Relaxed structures: amorphous SiO2/HfO2 with an oxide layer of 75% Sc and 25% Ca

Each slab has the added oxide between SiO2 below and HfO2 above. Learned potentials melted, quenched and relaxed it. DFT then relaxed only its middle, for up to 12 steps.

A slab (Ca2Hf24O107Sc6Si24), relaxed in r2SCAN:
163
Lattice="10.5 0 0 0 10.5 0 0 0 28" pbc="T T F"
O 10.209 9.089 5.045
O 7.659 10.104 5.035
O 9.969 1.146 5.133
O 5.818 1.536 5.15
O 5.078 9.391 5.11
O 4.571 6.675 5.226
O 2.568 8.235 5.245
O 1.618 2.688 5.395
Si 6.171 0 5.611
O 4.926 4.071 5.597
O 2.42 5.132 5.637
Si 9.177 10.267 5.565
Si 4.148 8.184 5.699
O 7.561 3.459 5.785
Si 1.2 8.951 5.759
O 1.77 10.483 5.771
Si 0.911 1.338 5.902
Si 6.017 2.934 5.989
Si 4.015 5.354 6.014
Si 1.333 4.062 6.23
O 10.188 4.301 6.237
Si 8.727 3.839 6.874
O 0.701 8.116 7.063
O 6.209 0.022 7.241
O 9.097 10.41 7.205
O 4.386 8.223 7.322
O 0.667 1.459 7.501
O 5.759 2.565 7.56
O 4.184 5.686 7.623
O 8.077 5.046 7.735
O 8.884 2.545 7.847
O 1.819 3.884 7.752
Si 9.695 1.157 8.091
Si 5.887 1.155 8.351
Si 4.749 7.035 8.382
O 1.67 6.354 8.65
O 6.361 6.863 8.592
Si 0.97 7.788 8.598
O 4.425 0.673 8.898
Si 1.486 4.801 9.018
Si 7.342 5.668 9.044
O 1.681 9.166 9.185
O 10.078 7.874 9.409
O 10.463 4.449 9.539
O 10.105 0.61 9.565
O 6.87 1.184 9.644
O 4.117 7.135 9.831
O 6.555 4.568 10.03
O 8.404 6.175 10.097
Si 0.994 10.371 10.081
O 2.203 0.99 10.254
Si 3.776 0.661 10.368
O 2.03 4.713 10.636
Si 9.358 7.296 10.749
Si 0.379 4.832 11.081
Si 6.354 1.362 11.178
O 4.763 1.716 11.18
O 4.035 9.807 11.263
O 0.093 6.377 11.45
O 0.656 9.806 11.535
Si 6.737 4.314 11.616
Ca 3.52 6.359 11.661
O 8.56 8.196 11.738
O 7.071 2.706 11.833
O 6.909 0.282 12.229
O 10.322 3.868 12.23
O 5.356 4.707 12.392
O 7.938 4.981 12.464
Si 3.783 9.739 12.869
O 2.613 8.576 13.16
Si 9.224 4.464 13.328
O 3.005 0.579 13.37
Sc 8.069 1.427 13.395
O 10.034 1.039 13.501
Hf 0.818 9.894 13.463
Ca 7.561 8.704 13.57
O 4.949 9.15 13.82
Si 4.973 4.674 14.046
O 9.942 8.766 14.118
O 3.838 3.56 14.226
O 9.839 5.629 14.16
O 4.385 6.191 14.153
O 8.813 3.188 14.264
Sc 2.746 2.071 14.741
Sc 3.573 7.861 14.868
O 6.247 4.233 14.96
O 7.925 0.624 15.19
Sc 10.064 7.156 15.245
O 1.236 0.458 15.298
Hf 10.105 1.927 15.348
O 1.099 3.201 15.258
O 1.721 7.347 15.357
O 8.018 7.49 15.656
O 2.991 1.89 16.811
O 3.178 8.956 16.828
O 5.698 1.978 16.929
Hf 6.666 3.806 16.894
Sc 6.948 0.371 16.963
O 5.494 5.636 17.03
O 0.153 5.949 16.971
O 0.47 8.973 17.139
O 6.007 8.984 17.058
O 8.396 2.575 17.154
O 2.737 5.426 17.182
Hf 6.951 7.103 17.248
Hf 1.815 0.117 17.295
O 0.431 1.773 17.253
Sc 1.734 3.682 17.303
Hf 1.808 7.235 17.375
O 7.966 5.194 17.631
O 8.529 0.113 18.249
Hf 4.386 1.944 18.522
O 8.486 7.498 18.536
Hf 4.549 9.01 18.542
Hf 9.57 1.885 18.629
Hf 4.242 5.449 18.602
Hf 9.625 5.675 18.591
O 3.245 0.196 18.739
Hf 9.72 9.048 18.674
O 3.171 3.597 18.794
O 3.292 7.313 18.797
O 5.754 3.737 18.903
O 0.135 3.806 18.904
O 5.761 0.293 19.029
O 0.501 0.232 19.105
O 0.505 7.274 19.12
O 5.777 7.277 19.084
O 4.573 2.017 20.713
O 9.822 2.015 20.709
O 4.576 5.516 20.712
O 9.827 5.518 20.711
O 4.576 9.019 20.713
O 9.825 9.02 20.712
O 1.851 2.017 20.911
O 7.101 2.016 20.908
O 1.855 5.515 20.909
O 7.104 5.516 20.906
O 1.854 9.017 20.909
O 7.102 9.017 20.916
Hf 0.74 0.266 21.194
Hf 5.99 0.266 21.198
Hf 0.74 3.766 21.196
Hf 5.99 3.766 21.195
Hf 0.742 7.266 21.195
Hf 5.991 7.266 21.197
Hf 3.325 2.016 22.3
Hf 8.577 2.015 22.296
Hf 3.328 5.515 22.299
Hf 8.576 5.515 22.297
Hf 3.328 9.017 22.298
Hf 8.58 9.015 22.3
O 2.182 0.267 22.722
O 4.624 0.268 22.671
O 7.434 0.268 22.724
O 9.875 0.267 22.669
O 2.181 3.767 22.724
O 4.623 3.765 22.669
O 7.432 3.766 22.719
O 9.873 3.766 22.666
O 2.184 7.267 22.721
O 4.624 7.264 22.669
O 7.433 7.263 22.723
O 9.875 7.268 22.668

A slab (Ca2Hf24O107Sc6Si24), relaxed in r2SCAN:
163
Lattice="10.5 0 0 0 10.5 0 0 0 29" pbc="T T F"
O 7.376 3.233 5.078
O 6.539 0.26 5.486
Si 7.037 1.801 5.863
O 9.09 5.178 5.978
O 6.461 5.6 6.032
Si 7.638 4.477 6.119
O 8.537 1.467 6.391
O 10.352 9.984 6.447
O 4.227 7.091 6.492
O 5.668 2.308 6.603
O 6.605 8.215 6.55
O 0.634 2.072 6.671
O 10.481 7.232 6.706
Si 6.073 9.755 6.702
O 4.453 9.65 6.839
Si 5.798 6.813 6.861
Si 9.944 0.983 6.977
O 2.06 8.692 6.973
O 3.15 3.108 7.068
O 0.946 4.693 7.08
Si 10.15 5.696 7.103
Si 0.469 8.68 7.223
Si 3.575 8.362 7.309
Si 1.544 3.213 7.409
O 7.687 3.846 7.617
Si 4.573 2.698 7.729
O 6.627 10.364 8.118
O 5.784 6.479 8.468
O 9.738 0.863 8.578
O 5.279 3.87 8.643
O 9.519 5.755 8.597
O 4.537 1.378 8.685
O 0.088 8.867 8.805
O 3.736 7.984 8.898
O 1.504 2.949 8.997
Si 6.876 3.673 9.001
Si 5.978 0.838 9.25
O 6.954 2.113 9.535
Si 4.537 6.698 9.484
Si 10.385 10.28 9.576
O 3.463 5.465 9.781
O 7.559 4.724 10.028
O 1.254 0.488 10.085
Si 8.954 5.651 10.123
Si 1.596 2.061 10.346
O 8.645 7.236 10.526
O 5.497 10.487 10.534
O 9.456 9.853 10.803
O 3.121 2.165 10.862
O 4.99 6.677 11.1
O 9.98 5.109 11.184
Si 3.888 5.399 11.373
Si 9.334 8.355 11.463
O 0.727 2.531 11.652
O 4.586 4.021 11.904
Si 4.672 10.426 11.939
Si 3.825 2.622 12.24
O 0.267 7.998 12.163
O 3.215 9.776 12.176
O 2.88 5.912 12.479
O 4.821 1.413 12.628
O 8.296 8.675 12.638
O 5.628 9.352 12.717
Ca 0.666 5.684 12.834
Sc 1.435 9.319 13.218
Si 1.059 2.392 13.255
O 2.673 2.814 13.392
Ca 4.358 7.507 13.409
Si 7.055 9.175 13.444
O 0.841 0.851 13.755
O 0.211 3.457 14.133
O 7.375 0.054 14.216
O 6.646 7.854 14.321
O 2.518 8.106 14.413
O 0.203 9.082 15.013
Sc 0.13 0.389 15.699
Si 7.134 0.371 15.806
O 5.096 4.255 15.909
O 1.679 5.162 15.964
Si 6.689 7.87 15.959
O 6.053 1.494 16.217
Hf 0.144 3.917 16.213
O 8.744 4.629 16.205
Hf 1.719 8.319 16.219
O 8.629 0.844 16.31
Sc 3.266 3.853 16.336
O 6.53 9.444 16.323
O 1.495 2.322 16.387
Sc 6.882 3.752 16.418
O 5.4 7.055 16.381
O 8.088 7.357 16.532
O 1.925 10.213 16.491
O 0.324 7.733 17.74
O 3.083 7.764 17.796
O 3.698 2.467 17.87
O 10.017 2.749 17.878
Hf 8.822 6.236 17.974
O 0.013 0.121 18.098
Hf 2.033 1.101 18.085
O 7.13 2.644 18.11
O 3.393 5.037 18.103
O 0.093 5.158 18.101
O 6.933 5.267 18.064
Sc 5.041 6.279 18.137
O 3.754 10.476 18.198
O 7.089 0.08 18.416
Hf 5.375 1.222 18.378
Hf 8.794 1.244 18.535
Sc 1.747 6.351 18.584
O 5.388 7.904 19.313
O 8.639 7.86 19.264
O 1.72 2.58 19.527
Hf 0.083 9.031 19.497
Hf 10.472 3.742 19.642
Hf 3.513 8.977 19.555
Hf 3.509 3.711 19.655
Hf 7.005 3.907 19.689
Hf 7.021 9.064 19.704
O 5.282 2.582 19.861
O 1.816 10.339 19.909
O 8.764 5.146 19.971
O 1.732 7.842 19.967
O 8.776 2.569 20.076
O 5.222 5.109 20.062
O 5.276 10.333 20.135
O 8.894 10.286 20.12
O 1.77 5.029 20.152
O 0.033 3.937 21.749
O 3.527 3.937 21.747
O 7.03 3.942 21.743
O 0.027 9.188 21.745
O 3.536 9.189 21.744
O 7.026 9.19 21.746
O 0.029 1.213 21.945
O 3.532 1.213 21.939
O 7.03 1.218 21.93
O 0.032 6.462 21.941
O 3.53 6.465 21.937
O 7.029 6.465 21.938
Hf 1.779 0.1 22.229
Hf 5.282 0.097 22.228
Hf 8.777 0.1 22.229
Hf 1.78 5.348 22.233
Hf 5.279 5.349 22.228
Hf 8.779 5.351 22.229
Hf 0.03 2.686 23.333
Hf 3.532 2.682 23.33
Hf 7.03 2.684 23.325
Hf 0.03 7.934 23.329
Hf 3.531 7.934 23.328
Hf 7.029 7.934 23.33
O 1.779 3.976 23.707
O 5.278 3.975 23.699
O 8.778 3.978 23.7
O 1.78 9.227 23.697
O 5.279 9.226 23.704
O 8.775 9.227 23.701
O 1.781 1.535 23.756
O 5.284 1.533 23.753
O 8.775 1.536 23.756
O 1.781 6.786 23.756
O 5.278 6.783 23.755
O 8.78 6.786 23.755

A slab (Ca2Hf24O107Sc6Si24), relaxed in r2SCAN:
163
Lattice="10.5 0 0 0 10.5 0 0 0 29" pbc="T T F"
O 6.931 1.698 5.344
O 6.355 4.455 5.574
O 7.755 9.486 5.569
O 8.863 3.273 5.693
O 6.727 7.056 5.843
O 9.401 7.14 5.931
Si 7.271 3.165 5.988
Si 6.895 0.259 6.146
O 5.298 10.439 6.148
O 0.881 2.665 6.181
Si 8.002 7.991 6.23
O 4.234 6.1 6.258
Si 5.842 5.8 6.389
O 1.516 6.285 6.397
O 3.029 1.208 6.766
Si 10.006 3.238 6.831
O 3.01 3.944 6.789
Si 10.464 6.344 6.938
Si 2.876 5.554 6.982
Si 2.219 2.569 7.1
O 10.113 4.796 7.276
Si 4.367 0.51 7.352
O 7.133 3.147 7.601
O 7.339 0.576 7.705
O 8.03 8.326 7.815
O 6.109 5.636 7.976
O 9.803 2.257 8.149
O 5.075 1.674 8.254
O 4.183 9.731 8.314
O 10.271 7.116 8.361
Si 6.678 1.872 8.472
O 2.779 5.827 8.582
O 1.797 2.549 8.68
Si 8.895 7.682 9.02
Si 0.421 1.867 9.279
O 0.392 0.24 9.403
Si 6.317 6.273 9.452
O 7.919 6.557 9.691
O 5.524 7.726 9.661
Si 4.771 9.212 9.757
O 7.162 2.369 9.911
O 0.473 5.123 9.937
Si 1.958 5.714 10.025
O 9.375 8.66 10.164
O 5.946 4.983 10.391
O 5.68 10.427 10.458
Si 10.312 9.868 10.643
O 1.87 7.178 10.687
O 3.507 9.134 10.708
O 0.115 2.392 10.766
Si 6.626 3.582 10.937
Sc 9.821 4.15 11.137
O 2.687 4.822 11.229
O 9.271 0.185 11.56
O 5.443 2.643 11.583
Si 2.334 8.446 11.562
O 1.028 9.425 11.589
Si 5.634 1.007 11.714
O 7.937 3.981 11.751
O 4.322 0.645 12.603
O 6.989 0.855 12.571
Si 2.134 4.326 12.663
O 0.51 4.036 12.783
Si 8.37 0.101 12.886
O 2.683 2.794 12.9
O 2.851 8.184 13.038
Sc 0.538 1.951 13.42
O 8.02 9.111 13.45
Si 3.376 1.483 13.593
O 2.023 0.627 13.898
O 9.339 0.905 13.926
O 2.484 5.258 13.91
O 5.939 7.431 14.315
Sc 4.046 8.454 14.528
Si 6.9 8.709 14.598
O 5.774 9.866 14.678
O 3.986 1.769 15.056
O 0.511 2.223 15.376
Si 2.606 5.478 15.535
O 3.38 6.915 15.659
O 7.51 1.35 15.79
Sc 5.662 0.933 15.958
Ca 5.529 5.939 15.983
Ca 9.32 6.206 16.038
O 7.718 8.502 15.991
Sc 2.107 0.808 16.051
Hf 9.417 1.114 16.057
O 3.738 4.437 16.072
O 3.625 9.735 16.098
O 0.435 10.141 16.2
O 7.469 4.912 16.272
O 1.153 5.27 16.301
O 5.759 2.425 17.692
O 2.182 2.451 17.684
O 9.302 2.477 17.709
O 5.788 10.286 17.698
O 5.7 7.75 17.79
O 9.383 7.76 17.835
O 9.061 10.377 17.778
Sc 4.011 3.64 17.886
O 9.427 4.989 17.909
O 2.121 7.953 17.925
Hf 7.495 3.977 17.981
Hf 3.917 9.133 17.998
Hf 7.466 9.062 18.005
O 2.227 10.421 17.97
Hf 0.754 4.047 18.149
Hf 0.455 9.265 18.084
O 5.503 4.99 18.251
O 2.634 4.947 18.606
Hf 5.747 1.216 19.369
Hf 2.242 1.315 19.428
Hf 9.133 1.27 19.396
Hf 9.309 6.471 19.411
Hf 5.865 6.565 19.41
Hf 2.131 6.67 19.448
O 4.054 0.014 19.55
O 7.574 5.385 19.512
O 7.443 0.07 19.595
O 0.384 0.173 19.565
O 0.51 5.413 19.685
O 3.984 2.589 19.814
O 7.492 2.636 19.802
O 0.56 2.711 19.805
O 4.006 7.606 19.798
O 7.495 7.895 19.759
O 0.45 7.943 19.89
O 2.242 1.496 21.519
O 5.745 1.497 21.518
O 9.24 1.491 21.516
O 2.236 6.745 21.517
O 5.743 6.748 21.514
O 9.245 6.74 21.515
O 2.243 4.022 21.707
O 5.742 4.023 21.705
O 9.242 4.017 21.711
O 2.242 9.272 21.708
O 5.742 9.274 21.706
O 9.244 9.268 21.708
Hf 0.492 2.903 22
Hf 3.992 2.906 22
Hf 7.491 2.904 22.001
Hf 0.491 8.152 22.001
Hf 3.99 8.157 21.997
Hf 7.491 8.155 21.996
Hf 2.242 0.239 23.1
Hf 5.743 0.24 23.099
Hf 9.242 0.237 23.099
Hf 2.242 5.489 23.099
Hf 5.742 5.49 23.096
Hf 9.242 5.488 23.099
O 0.49 1.528 23.471
O 3.992 1.531 23.471
O 7.492 1.53 23.475
O 0.493 4.338 23.526
O 3.993 4.34 23.525
O 7.489 4.341 23.526
O 0.489 6.779 23.476
O 3.99 6.781 23.467
O 7.491 6.782 23.467
O 0.493 9.588 23.527
O 3.993 9.589 23.527
O 7.491 9.589 23.522

A slab (Ca2Hf24O107Sc6Si24), relaxed in r2SCAN:
163
Lattice="10.5 0 0 0 10.5 0 0 0 29" pbc="T T F"
O 0.493 5.216 5.354
O 2.573 7.153 5.542
O 10.473 7.84 5.797
O 10.097 2.412 5.957
Si 1.056 6.641 5.979
O 5.292 7.533 6.061
O 3.752 9.564 6.094
O 7.954 8.522 6.207
Si 0.107 3.94 6.346
O 7.368 5.939 6.422
Si 3.743 7.962 6.394
O 5.491 1.182 6.56
Si 6.806 7.455 6.677
Si 9.496 8.738 6.749
O 10.063 10.273 6.684
O 2.925 1.389 6.833
Si 4.159 0.345 6.986
O 1.523 3.655 7.05
O 8.011 1.134 7.094
Si 9.605 1.288 7.066
O 6.892 3.44 7.214
O 9.396 4.462 7.284
Si 7.82 4.749 7.447
Si 6.64 1.864 7.491
O 1.114 6.364 7.571
Si 2.595 2.684 7.723
O 3.906 3.559 8.043
O 3.295 7.754 7.958
O 6.683 7.696 8.289
O 9.544 8.254 8.31
O 5.128 5.672 8.511
O 4.412 10.347 8.522
O 10.08 1.79 8.56
Si 2.109 6.927 8.703
O 7.615 5.301 8.965
O 6.284 1.548 9.057
O 2.072 2.208 9.16
Si 4.027 4.717 9.164
Si 6.416 6.373 9.174
O 2.744 5.642 9.476
Si 5.152 0.608 9.735
Si 0.544 2.429 9.684
O 1.253 7.832 9.713
O 0.342 3.996 9.826
Si 10.116 7.949 9.798
O 9.399 6.635 10.317
O 4.6 4.071 10.543
O 4.079 1.488 10.573
O 6.198 6.826 10.695
O 5.965 10.305 10.896
O 9.876 9.036 11.013
Sc 9.851 4.942 11.126
O 0.212 1.732 11.157
Si 4.532 2.754 11.481
O 8.733 3.423 11.731
O 8.211 0.821 11.937
Si 6.613 0.719 12.082
Si 9.34 1.994 12.071
O 5.983 2.244 12.11
Si 6.629 7.097 12.211
O 7.788 8.2 12.418
Si 9.389 8.515 12.474
O 3.644 3.037 12.774
O 0.75 4.843 12.762
O 7.164 5.636 12.772
O 10.104 7.108 12.904
O 5.39 7.516 13.139
O 6.145 0.034 13.487
Ca 1.562 2.851 13.45
O 9.901 1.99 13.617
O 9.751 9.491 13.698
Si 0.107 5.88 13.798
Si 7.589 5.197 14.246
O 9.216 5.099 14.327
Ca 4.904 3.265 14.592
O 7.223 3.724 14.872
Hf 4.98 7.446 15.024
Si 6.477 0.141 15.059
O 4.21 5.574 15.15
O 3.497 8.698 15.127
Sc 9.217 2.941 15.25
O 0.854 6.3 15.164
O 7.893 0.852 15.298
O 2.737 1.765 15.375
O 6.911 6.158 15.376
Sc 9.55 10.336 15.41
O 0.68 3.626 15.542
O 5.412 1.223 15.728
O 6.246 9.169 15.765
Sc 3.526 10.456 15.88
O 10.173 1.473 16.341
Hf 0.595 5.274 16.845
Hf 1.451 2.107 16.866
O 9.102 4.504 16.948
Sc 3.94 5.294 17.032
O 5.389 3.869 17.163
Hf 7.185 4.975 17.198
O 9.684 9.582 17.317
O 1.923 10.37 17.281
O 2.411 4.109 17.372
O 4.681 7.215 17.432
O 10.041 6.94 17.64
O 2.043 6.766 17.737
O 7.229 6.968 17.73
O 4.557 10.421 17.652
Hf 5.883 1.776 17.814
Hf 0.855 8.528 17.927
O 7.552 2.851 18.047
Sc 6.184 8.774 17.977
O 7.147 0.245 18.066
O 0.44 3.354 18.21
O 2.381 1.921 18.957
Hf 9.151 3.504 19.08
Hf 8.674 7.017 19.124
Hf 3.527 7.26 19.137
Hf 8.828 10.32 19.055
Hf 3.341 0.133 19.171
O 7.854 5.14 19.236
Hf 2.104 3.863 19.436
O 3.669 5.216 19.353
O 2.279 8.849 19.361
O 7.637 8.718 19.456
O 4.959 1.584 19.585
O 9.728 1.587 19.641
O 4.863 8.737 19.638
O 10.191 8.697 19.618
O 0.138 5.107 19.72
O 8.903 3.448 21.261
O 3.651 3.453 21.272
O 3.65 6.95 21.272
O 8.9 6.947 21.262
O 3.651 10.45 21.269
O 8.901 10.447 21.265
O 0.932 3.445 21.466
O 6.181 3.446 21.457
O 0.931 6.948 21.467
O 6.178 6.944 21.464
O 0.931 10.446 21.469
O 6.181 10.446 21.456
Hf 5.066 1.696 21.747
Hf 10.319 5.196 21.747
Hf 5.066 8.696 21.749
Hf 10.318 1.696 21.751
Hf 5.064 5.194 21.755
Hf 10.317 8.695 21.75
Hf 7.654 3.443 22.846
Hf 7.655 6.942 22.848
Hf 7.652 10.444 22.848
Hf 2.404 3.446 22.858
Hf 2.404 6.946 22.859
Hf 2.405 10.446 22.857
O 3.701 1.699 23.224
O 8.949 1.699 23.221
O 3.701 5.197 23.233
O 8.95 5.193 23.219
O 3.703 8.699 23.228
O 8.95 8.692 23.222
O 1.258 1.696 23.283
O 6.508 1.694 23.27
O 1.258 5.197 23.278
O 6.508 5.192 23.276
O 1.26 8.697 23.282
O 6.509 8.697 23.271

A slab (Ca2Hf24O107Sc6Si24), relaxed in r2SCAN:
163
Lattice="10.5 0 0 0 10.5 0 0 0 29" pbc="T T F"
O 1.396 0.926 5.437
O 4.021 1.155 5.478
O 2.792 8.955 5.484
O 6.609 2.054 5.632
O 0.823 3.657 5.742
Si 2.76 0.124 5.897
O 9.337 1.757 5.884
O 4.261 6.503 5.934
O 4.731 3.863 6.007
Si 0.438 2.083 6.127
Si 5.057 2.26 6.165
O 1.676 6.366 6.331
Si 2.963 7.455 6.314
O 9.622 5.495 6.543
Si 7.914 2.068 6.637
Si 0.707 5.04 6.681
Si 5.08 5.308 6.732
O 6.716 5.609 6.745
O 8.079 3.522 7.341
Si 8.201 5.135 7.314
O 2.84 0.066 7.516
O 0.707 1.94 7.709
O 7.493 1.018 7.828
O 5.08 1.998 7.778
O 3.342 8.028 7.791
O 5.368 9.921 8.091
O 1.086 4.467 8.193
O 4.499 5.243 8.261
Si 3.788 9.513 8.285
Si 6.01 0.874 8.507
O 8.447 5.785 8.771
Si 0.792 3.009 8.912
O 8.113 8.49 9.461
O 9.797 2.751 9.559
Si 3.927 5.783 9.688
Si 8.847 7.033 9.755
O 10.467 7.155 9.822
O 2.351 6.06 9.927
O 3.503 9.544 9.882
O 6.572 0.387 10.003
O 1.943 2.69 9.984
O 4.663 7.173 10.095
O 9.161 0.284 10.265
Si 7.836 9.863 10.34
O 4.423 4.697 10.748
Si 0.896 6.068 10.667
Si 9.638 1.729 10.76
O 0.112 4.734 10.939
Si 4.138 8.469 10.907
O 3.863 2.135 11.334
O 6.3 2.962 11.332
O 8.376 6.671 11.264
O 0.569 1.43 11.501
Si 2.203 2.225 11.604
Si 4.758 3.418 11.614
O 5.411 9.033 11.668
O 7.842 9.39 11.92
O 8.739 2.285 12.028
O 3.108 8.18 12.081
O 1.08 6.614 12.248
Si 7.403 3.068 12.486
O 2.056 3.548 12.601
O 7.779 4.626 12.702
Si 8.008 6.227 12.731
Si 6.553 8.832 12.749
O 2.399 1.127 13.025
Ca 0.007 4.354 13.095
Si 1.939 7.743 13.051
O 4.739 3.947 13.185
O 6.75 7.201 13.205
Sc 0.514 0.421 13.277
O 0.918 8.944 13.439
O 6.82 2.577 13.944
O 8.978 6.349 14.027
O 6.334 9.619 14.09
O 0.43 2.282 14.206
Hf 2.508 2.71 14.492
Si 5.489 3.388 14.539
O 2.409 7.142 14.479
O 9.534 0.229 14.715
Ca 10.42 7.721 15.085
O 4.422 2.42 15.236
Sc 7.62 10.337 15.359
O 2.376 4.534 15.457
O 5.79 4.679 15.511
Sc 7.186 6.764 15.528
Sc 3.671 6.172 15.717
O 9.087 3.408 15.81
O 8.388 8.442 15.92
Hf 10.133 1.747 16.009
O 5.452 7.481 15.965
O 1.673 2.216 16.329
O 6.144 0.092 16.851
O 8.508 0.657 17.062
O 7.485 5.781 17.341
O 3.282 7.514 17.264
O 0.289 7.943 17.314
O 0.294 5.204 17.406
Hf 1.86 3.913 17.528
O 3.749 4.928 17.531
Hf 5.231 8.878 17.474
O 0.446 10.465 17.502
Hf 8.945 4.238 17.621
O 3.561 10.122 17.568
Sc 5.684 4.05 17.754
Hf 9.149 9.14 17.838
Hf 1.936 8.937 17.977
O 10.267 2.708 18.068
O 7.442 2.985 18.15
O 7.184 8.634 18.167
O 5.116 2.248 18.378
Hf 6.991 1.027 18.488
O 2.189 2.319 18.916
Hf 3.755 1.017 19.056
Hf 0.409 1.178 19.133
Hf 3.631 6.33 19.075
Sc 0.25 6.44 19.11
O 5.243 7.582 19.077
Hf 7.256 6.806 19.166
O 9.126 7.71 19.288
O 9.02 0.077 19.448
O 1.992 7.622 19.437
O 1.975 5.018 19.454
O 5.571 5.125 19.454
O 8.954 5.155 19.505
O 5.479 10.379 19.473
O 1.96 10.309 19.574
O 0.236 1.024 21.171
O 3.746 1.024 21.173
O 7.236 1.025 21.173
O 0.241 6.275 21.17
O 3.744 6.273 21.172
O 7.238 6.275 21.172
O 0.241 3.744 21.36
O 3.743 3.743 21.362
O 7.245 3.745 21.363
O 0.236 8.995 21.374
O 3.74 8.995 21.371
O 7.234 8.994 21.372
Hf 1.992 4.858 21.648
Hf 5.493 4.861 21.648
Hf 8.992 4.859 21.65
Hf 1.988 10.106 21.655
Hf 5.488 10.111 21.66
Hf 8.985 10.107 21.657
Hf 0.239 2.272 22.754
Hf 3.74 2.272 22.755
Hf 7.24 2.273 22.757
Hf 0.237 7.518 22.76
Hf 3.739 7.519 22.76
Hf 7.235 7.519 22.761
O 1.988 0.972 23.127
O 5.489 0.976 23.136
O 8.986 0.973 23.13
O 1.988 6.219 23.126
O 5.489 6.221 23.13
O 8.989 6.221 23.128
O 1.989 3.414 23.173
O 5.491 3.419 23.175
O 8.993 3.417 23.179
O 1.988 8.662 23.183
O 5.485 8.666 23.189
O 8.984 8.663 23.184

A slab (Ca2Hf24O107Sc6Si24), relaxed in r2SCAN:
163
Lattice="10.5 0 0 0 10.5 0 0 0 29" pbc="T T F"
O 1.267 0.123 5.424
O 0.49 7.967 5.528
O 6.557 0.323 5.618
O 2.345 2.781 5.596
O 3.813 0.568 5.736
O 9.202 10.196 5.665
O 9.549 5.747 5.917
O 5.148 8.707 6.025
Si 0.176 9.542 5.996
Si 2.338 1.19 6.053
O 1.743 5.409 6.081
O 7.135 4.186 6.242
O 4.388 4.452 6.309
Si 0.481 6.482 6.314
O 7.004 6.656 6.337
Si 5.132 10.328 6.281
Si 2.765 4.144 6.451
Si 7.849 10.387 6.549
Si 8.097 5.47 6.617
Si 6.256 7.944 6.956
Si 5.749 4.013 7.132
O 7.51 8.94 7.22
O 1.971 1.234 7.637
O 0.181 9.492 7.61
O 5.652 2.505 7.686
O 7.8 0.941 7.811
O 5.297 0.058 7.907
O 0.517 6.892 7.888
O 2.685 3.723 8.021
O 8.501 5.274 8.193
O 5.387 7.601 8.287
Si 6.307 1.23 8.458
O 5.978 4.854 8.523
Si 0.326 8.301 8.678
Si 2.272 2.344 8.767
Si 5.797 6.304 9.301
O 1.678 8.611 9.53
O 0.922 2.853 9.619
O 9.62 8.028 9.686
Si 8.469 5.268 9.766
O 3.276 1.779 9.86
O 6.343 1.343 10.04
O 7.292 6.435 10.087
O 10.032 5.151 10.229
O 7.788 3.988 10.497
O 4.798 6.194 10.569
Si 0.435 3.873 10.801
Si 1.866 8.953 11.119
Si 9.527 8.384 11.272
O 8.035 9.041 11.261
O 2.961 10.127 11.307
Si 3.106 1.251 11.414
Si 6.059 1.43 11.623
O 1.696 4.539 11.604
O 0.335 9.312 11.619
Sc 3.148 5.931 11.724
O 9.863 3.147 11.851
O 2.381 7.649 11.905
O 4.546 1.836 11.999
Si 8.273 3.53 11.996
O 1.954 1.804 12.315
O 7.152 2.397 12.315
O 9.444 7.146 12.285
O 6.183 10.491 12.317
Ca 6.375 6.259 12.442
Si 7.341 9.446 12.648
O 8.083 4.788 13.004
O 4.214 5.508 13.416
O 8.621 10.078 13.434
O 6.669 8.261 13.516
Ca 1.987 3.349 13.742
Sc 9.497 6.067 13.893
O 0.529 4.871 14.537
O 8.339 1.991 14.657
Si 8.403 0.417 14.784
O 0.395 7.489 15.003
Si 4.364 5.427 15.083
O 5.812 4.363 15.27
O 8.082 6.625 15.282
O 6.94 10.482 15.403
O 5.662 6.577 15.527
O 3.301 4.173 15.601
Sc 6.551 8.438 15.612
Sc 6.775 2.485 15.725
O 3.257 6.625 15.673
O 9.623 10.447 15.774
Si 7.034 5.454 15.893
Hf 0.791 9.19 15.921
Hf 1.319 5.932 15.958
O 8.013 4.088 16.079
O 2.425 10.252 16.067
O 4.952 1.981 17.183
O 1.8 8.004 17.317
O 4.753 8.891 17.292
O 10.197 5.572 17.385
O 7.6 1.847 17.527
O 7.259 5.84 17.525
O 7.527 8.792 17.461
Hf 3.663 0.313 17.572
O 10.112 1.919 17.615
O 2.401 1.993 17.625
O 10.097 8.933 17.608
O 2.247 5.305 17.699
O 4.721 5.399 17.679
Hf 3.629 3.647 17.783
Sc 8.981 3.615 17.825
Hf 3.683 7.144 17.785
Hf 9.021 0.225 17.926
Sc 8.881 7.166 17.983
O 5.185 0.2 19.111
Hf 6.282 1.919 19.07
Hf 1.02 1.966 19.095
Hf 6.251 8.919 19.061
Hf 0.926 5.415 19.196
Hf 6.175 5.426 19.162
Hf 1.024 8.783 19.163
O 2.509 10.409 19.248
O 5.118 3.56 19.256
O 10.41 3.703 19.34
O 5.132 7.247 19.299
O 10.455 0.147 19.373
O 7.712 0.125 19.521
O 7.655 3.726 19.451
O 10.35 7.143 19.464
O 2.454 3.646 19.57
O 2.487 7.189 19.561
O 7.659 7.179 19.601
O 1.33 1.899 21.211
O 6.576 1.905 21.217
O 1.322 5.403 21.215
O 6.574 5.399 21.202
O 1.323 8.893 21.217
O 6.576 8.895 21.21
O 3.854 1.897 21.41
O 9.103 1.901 21.405
O 3.848 5.399 21.403
O 9.101 5.402 21.414
O 3.851 8.897 21.405
O 9.102 8.902 21.418
Hf 2.739 0.147 21.696
Hf 7.99 0.151 21.701
Hf 2.738 3.648 21.694
Hf 7.987 3.652 21.695
Hf 2.733 7.148 21.699
Hf 7.989 7.15 21.695
Hf 0.074 1.901 22.794
Hf 5.322 1.899 22.799
Hf 0.072 5.4 22.802
Hf 5.324 5.398 22.787
Hf 0.074 8.9 22.804
Hf 5.322 8.896 22.792
O 4.176 0.146 23.223
O 6.616 0.148 23.168
O 1.367 0.15 23.167
O 9.427 0.157 23.229
O 4.176 3.65 23.22
O 9.425 3.649 23.224
O 1.367 3.652 23.167
O 6.616 3.655 23.167
O 4.175 7.148 23.219
O 6.615 7.145 23.163
O 1.366 7.151 23.177
O 9.424 7.151 23.229
